Relaxed crystal structures

Ba3Ti3O8 (C2/m), relaxed in r2SCAN:
{"group": "C2/m", "cell": {"a": 9.981, "b": 5.632, "c": 6.96, "beta": 91.71}, "sites": [["Ba", "2a", 0, 0, 0], ["Ba", "4i", 0.3354, 0, 0.6688], ["Ti", "2c", 0, 0, 0.5], ["Ti", "4i", 0.3182, 0, 0.1844], ["O", "4e", 0.25, 0.25, 0], ["O", "4i", 0.1664, 0, 0.3383], ["O", "8j", 0.0821, 0.2539, 0.6723]]}

Ba3Ti3O8 (Cmcm), relaxed in r2SCAN:
{"group": "Cmcm", "cell": {"a": 5.732, "b": 9.993, "c": 14.051}, "sites": [["Ba", "4c", 0, 0.004, 0.25], ["Ba", "8f", 0, 0.3313, 0.0912], ["Ti", "4a", 0, 0, 0], ["Ti", "8f", 0, 0.6731, 0.1493], ["O", "8g", 0.2237, 0.731, 0.25], ["O", "8f", 0, 0.8304, 0.078], ["O", "16h", 0.2473, 0.5778, 0.0846]]}

Ba3Ti3O8 (C2/m), relaxed in HSE06:
{"group": "C2/m", "cell": {"a": 10.032, "b": 5.615, "c": 6.974, "beta": 92.19}, "sites": [["Ba", "2a", 0, 0, 0], ["Ba", "4i", 0.3363, 0, 0.6709], ["Ti", "2c", 0, 0, 0.5], ["Ti", "4i", 0.3178, 0, 0.1857], ["O", "4e", 0.25, 0.25, 0], ["O", "4i", 0.1707, 0, 0.3335], ["O", "8j", 0.0821, 0.2578, 0.6772]]}

Ba3Ti3O8 (Cmcm), relaxed in HSE06:
{"group": "Cmcm", "cell": {"a": 5.724, "b": 10.034, "c": 14.085}, "sites": [["Ba", "4c", 0, 0.003, 0.25], ["Ba", "8f", 0, 0.331, 0.0917], ["Ti", "4a", 0, 0, 0], ["Ti", "8f", 0, 0.6713, 0.1491], ["O", "8g", 0.2209, 0.7263, 0.25], ["O", "8f", 0, 0.8239, 0.0785], ["O", "16h", 0.2444, 0.5748, 0.0871]]}

BaMn3O6 (C2/m), relaxed in r2SCAN:
{"group": "C2/m", "cell": {"a": 20.632, "b": 3.985, "c": 5.638, "beta": 97.65}, "sites": [["Ba", "4i", 0.4311, 0, 0.2168], ["Mn", "4i", 0.0636, 0, 0.2807], ["Mn", "4i", 0.2068, 0, 0.3501], ["Mn", "4i", 0.2066, 0, 0.8487], ["O", "2a", 0, 0, 0], ["O", "2c", 0, 0, 0.5], ["O", "4i", 0.1445, 0, 0.5623], ["O", "4i", 0.1457, 0, 0.0715], ["O", "4i", 0.2725, 0, 0.6334], ["O", "4i", 0.2747, 0, 0.1372], ["O", "4i", 0.4349, 0, 0.7197]]}

BaMn3O6 (C2/m), relaxed in r2SCAN:
{"group": "C2/m", "cell": {"a": 12.869, "b": 8.474, "c": 15.697, "beta": 118.3}, "sites": [["Ba", "2a", 0, 0, 0], ["Ba", "2b", 0, 0.5, 0], ["Ba", "8j", 0.1175, 0.2752, 0.2446], ["Mn", "4i", 0.3005, 0, 0.11], ["Mn", "8j", 0.2949, 0.3312, 0.1105], ["Mn", "4i", 0.4133, 0.5, 0.3258], ["Mn", "8j", 0.4161, 0.1639, 0.3279], ["Mn", "4i", 0.3327, 0, 0.4803], ["Mn", "8j", 0.3351, 0.3339, 0.482], ["O", "4i", 0.3595, 0.5, 0.0729], ["O", "8j", 0.3765, 0.1683, 0.0777], ["O", "4i", 0.2154, 0.5, 0.1454], ["O", "8j", 0.2099, 0.1633, 0.1317], ["O", "4i", 0.4562, 0, 0.266], ["O", "8j", 0.4446, 0.3324, 0.2631], ["O", "4i", 0.5661, 0.5, 0.457], ["O", "8j", 0.5674, 0.1658, 0.4576], ["O", "4i", 0.3443, 0, 0.3647], ["O", "8j", 0.3483, 0.3316, 0.3675], ["O", "4i", 0.2194, 0.5, 0.4229], ["O", "8j", 0.2192, 0.167, 0.4246]]}

BaMn2O3 (Immm), relaxed in HSE06:
{"group": "Immm", "cell": {"a": 3.536, "b": 4.377, "c": 10.923}, "sites": [["Ba", "2a", 0, 0, 0], ["Mn", "4i", 0, 0, 0.312], ["O", "2c", 0.5, 0.5, 0], ["O", "4j", 0.5, 0, 0.2045]]}
